Relaxed crystal structures

Ti18TaFeC20 (I4/m), relaxed in r2SCAN:
{"group": "I4/m", "cell": {"a": 9.669, "c": 8.645}, "sites": [["Fe", "2a", 0, 0, 0], ["Ta", "2b", 0, 0, 0.5], ["Ti", "8h", 0.2991, 0.0996, 0], ["Ti", "8h", 0.1984, 0.3993, 0], ["Ti", "16i", 0.1001, 0.2004, 0.2483], ["Ti", "4d", 0, 0.5, 0.25], ["C", "8h", 0.0983, 0.1964, 0], ["C", "8h", 0.4003, 0.2984, 0], ["C", "4c", 0, 0.5, 0], ["C", "4e", 0, 0, 0.2458], ["C", "16i", 0.2996, 0.1001, 0.2495]]}

NaTi(CN2)2 (R-3m), relaxed in r2SCAN:
{"group": "R-3m", "cell": {"a": 3.263, "c": 30.232}, "sites": [["Ti", "3a", 0, 0, 0], ["Na", "3b", 0, 0, 0.5], ["N", "6c", 0, 0, 0.2978], ["C", "6c", 0, 0, 0.2551], ["N", "6c", 0, 0, 0.2163]]}

Na3PbTi2(CN2)6 (P-31m), relaxed in r2SCAN:
{"group": "P-31m", "cell": {"a": 5.91, "c": 10.074}, "sites": [["Ti", "2c", "1/3", "2/3", 0], ["Na", "1a", 0, 0, 0], ["Na", "2d", "1/3", "2/3", 0.5], ["Pb", "1b", 0, 0, 0.5], ["N", "6k", 0.3926, 0, 0.1109], ["C", "6k", 0.3701, 0, 0.2356], ["N", "6k", 0.354, 0, 0.3535]]}

VSi3C3H2S2 (P3m1), relaxed in r2SCAN:
{"group": "P3m1", "cell": {"a": 3.116, "c": 16.542}, "sites": [["H", "1a", 0, 0, 0], ["C", "1a", 0, 0, 0.0665], ["Si", "1b", "1/3", "2/3", 0.1012], ["C", "1b", "1/3", "2/3", 0.2158], ["Si", "1c", "2/3", "1/3", 0.2531], ["C", "1c", "2/3", "1/3", 0.3677], ["Si", "1a", 0, 0, 0.4041], ["H", "1a", 0, 0, 0.4944], ["S", "1b", "1/3", "2/3", 0.6613], ["V", "1a", 0, 0, 0.7506], ["S", "1c", "2/3", "1/3", 0.8402]]}

VSi6C6HS2 (P3m1), relaxed in r2SCAN:
{"group": "P3m1", "cell": {"a": 3.121, "c": 21.884}, "sites": [["H", "1a", 0, 0, 0], ["C", "1a", 0, 0, 0.0503], ["Si", "1b", "1/3", "2/3", 0.0758], ["C", "1b", "1/3", "2/3", 0.1631], ["Si", "1c", "2/3", "1/3", 0.1905], ["C", "1c", "2/3", "1/3", 0.2778], ["Si", "1a", 0, 0, 0.3052], ["C", "1a", 0, 0, 0.3925], ["Si", "1b", "1/3", "2/3", 0.4198], ["C", "1b", "1/3", "2/3", 0.5072], ["Si", "1c", "2/3", "1/3", 0.5343], ["C", "1c", "2/3", "1/3", 0.6222], ["Si", "1a", 0, 0, 0.6485], ["S", "1a", 0, 0, 0.7469], ["V", "1b", "1/3", "2/3", 0.8167], ["S", "1c", "2/3", "1/3", 0.8837]]}

Mg9Tc(CN2)10 (P-3m1), relaxed in r2SCAN:
{"group": "P-3m1", "cell": {"a": 3.247, "c": 47.29}, "sites": [["Tc", "1a", 0, 0, 0], ["N", "2d", "1/3", "2/3", 0.0249], ["C", "2d", "1/3", "2/3", 0.051], ["N", "2d", "1/3", "2/3", 0.0769], ["Mg", "2d", "2/3", "1/3", 0.1011], ["N", "2c", 0, 0, 0.1251], ["C", "2c", 0, 0, 0.1509], ["N", "2c", 0, 0, 0.1768], ["Mg", "2d", "1/3", "2/3", 0.2008], ["N", "2d", "2/3", "1/3", 0.2248], ["C", "2d", "2/3", "1/3", 0.2506], ["N", "2d", "2/3", "1/3", 0.2765], ["Mg", "2c", 0, 0, 0.3005], ["N", "2d", "1/3", "2/3", 0.3245], ["C", "2d", "1/3", "2/3", 0.3504], ["N", "2d", "1/3", "2/3", 0.3762], ["Mg", "2c", 0, 0, 0.4003], ["N", "2d", "2/3", "1/3", 0.4243], ["C", "2d", "2/3", "1/3", 0.4501], ["N", "2d", "2/3", "1/3", 0.476], ["Mg", "1b", 0, 0, 0.5]]}

Mg5Rh(CN2)6 (C2/m), relaxed in r2SCAN:
{"group": "C2/m", "cell": {"a": 5.631, "b": 3.28, "c": 28.277, "beta": 90.33}, "sites": [["Mg", "2a", 0, 0, 0], ["Mg", "4i", 0.3318, 0, 0.1665], ["Mg", "4i", 0.3371, 0, 0.667], ["Rh", "2c", 0, 0, 0.5], ["C", "4i", 0.0027, 0, 0.7503], ["C", "4i", 0.3168, 0, 0.4164], ["C", "4i", 0.3341, 0, 0.9168], ["N", "4i", 0.0003, 0, 0.7935], ["N", "4i", 0.0051, 0, 0.707], ["N", "4i", 0.31, 0, 0.4598], ["N", "4i", 0.33, 0, 0.3732], ["N", "4i", 0.332, 0, 0.96], ["N", "4i", 0.3362, 0, 0.8735]]}

Mg13Rh(CN2)14 (P-3m1), relaxed in PBEsol:
{"group": "P-3m1", "cell": {"a": 3.257, "c": 65.931}, "sites": [["Rh", "1a", 0, 0, 0], ["N", "2d", "1/3", "2/3", 0.0159], ["C", "2d", "1/3", "2/3", 0.0348], ["N", "2d", "1/3", "2/3", 0.0535], ["Mg", "2d", "2/3", "1/3", 0.0707], ["N", "2c", 0, 0, 0.0878], ["C", "2c", 0, 0, 0.1065], ["N", "2c", 0, 0, 0.1251], ["Mg", "2d", "1/3", "2/3", 0.1422], ["N", "2d", "2/3", "1/3", 0.1594], ["C", "2d", "2/3", "1/3", 0.178], ["N", "2d", "2/3", "1/3", 0.1967], ["Mg", "2c", 0, 0, 0.2138], ["N", "2d", "1/3", "2/3", 0.2309], ["C", "2d", "1/3", "2/3", 0.2496], ["N", "2d", "1/3", "2/3", 0.2682], ["Mg", "2d", "2/3", "1/3", 0.2853], ["N", "2c", 0, 0, 0.3025], ["C", "2c", 0, 0, 0.3211], ["N", "2c", 0, 0, 0.3398], ["Mg", "2d", "1/3", "2/3", 0.3569], ["N", "2d", "2/3", "1/3", 0.374], ["C", "2d", "2/3", "1/3", 0.3927], ["N", "2d", "2/3", "1/3", 0.4113], ["Mg", "2c", 0, 0, 0.4284], ["N", "2d", "1/3", "2/3", 0.4456], ["C", "2d", "1/3", "2/3", 0.4642], ["N", "2d", "1/3", "2/3", 0.4829], ["Mg", "1b", 0, 0, 0.5]]}

Mg5Sn(CN2)6 (P-3m1), relaxed in r2SCAN:
{"group": "P-3m1", "cell": {"a": 3.323, "c": 29.049}, "sites": [["Mg", "1a", 0, 0, 0], ["Mg", "2d", "1/3", "2/3", 0.1612], ["Mg", "2d", "1/3", "2/3", 0.6774], ["Sn", "1b", 0, 0, 0.5], ["C", "2c", 0, 0, 0.2419], ["C", "2d", "1/3", "2/3", 0.4034], ["C", "2d", "1/3", "2/3", 0.9194], ["N", "2c", 0, 0, 0.1997], ["N", "2c", 0, 0, 0.284], ["N", "2d", "1/3", "2/3", 0.3612], ["N", "2d", "1/3", "2/3", 0.4456], ["N", "2d", "1/3", "2/3", 0.8772], ["N", "2d", "1/3", "2/3", 0.9615]]}

CaMg8Tc(CN2)10 (P-3m1), relaxed in r2SCAN:
{"group": "P-3m1", "cell": {"a": 3.288, "c": 47.586}, "sites": [["Tc", "1a", 0, 0, 0], ["N", "2d", "1/3", "2/3", 0.0241], ["C", "2d", "1/3", "2/3", 0.05], ["N", "2d", "1/3", "2/3", 0.0757], ["Mg", "2d", "2/3", "1/3", 0.0995], ["N", "2c", 0, 0, 0.1232], ["C", "2c", 0, 0, 0.1489], ["N", "2c", 0, 0, 0.1746], ["Mg", "2d", "1/3", "2/3", 0.1983], ["N", "2d", "2/3", "1/3", 0.2219], ["C", "2d", "2/3", "1/3", 0.2477], ["N", "2d", "2/3", "1/3", 0.2734], ["Mg", "2c", 0, 0, 0.297], ["N", "2d", "1/3", "2/3", 0.3207], ["C", "2d", "1/3", "2/3", 0.3464], ["N", "2d", "1/3", "2/3", 0.3721], ["Mg", "2c", 0, 0, 0.3958], ["N", "2d", "2/3", "1/3", 0.4195], ["C", "2d", "2/3", "1/3", 0.4452], ["N", "2d", "2/3", "1/3", 0.4708], ["Ca", "1b", 0, 0, 0.5]]}

Ca2Mg7Tc(CN2)10 (P-3m1), relaxed in r2SCAN:
{"group": "P-3m1", "cell": {"a": 3.329, "c": 47.863}, "sites": [["Tc", "1a", 0, 0, 0], ["N", "2d", "1/3", "2/3", 0.0233], ["C", "2d", "1/3", "2/3", 0.0491], ["N", "2d", "1/3", "2/3", 0.0747], ["Mg", "2d", "2/3", "1/3", 0.0981], ["N", "2c", 0, 0, 0.1214], ["C", "2c", 0, 0, 0.147], ["N", "2c", 0, 0, 0.1726], ["Mg", "2d", "1/3", "2/3", 0.196], ["N", "2d", "2/3", "1/3", 0.2193], ["C", "2d", "2/3", "1/3", 0.2449], ["N", "2d", "2/3", "1/3", 0.2704], ["Ca", "2c", 0, 0, 0.299], ["N", "2d", "1/3", "2/3", 0.3277], ["C", "2d", "1/3", "2/3", 0.3532], ["N", "2d", "1/3", "2/3", 0.3788], ["Mg", "2c", 0, 0, 0.4022], ["N", "2d", "2/3", "1/3", 0.4255], ["C", "2d", "2/3", "1/3", 0.4511], ["N", "2d", "2/3", "1/3", 0.4767], ["Mg", "1b", 0, 0, 0.5]]}
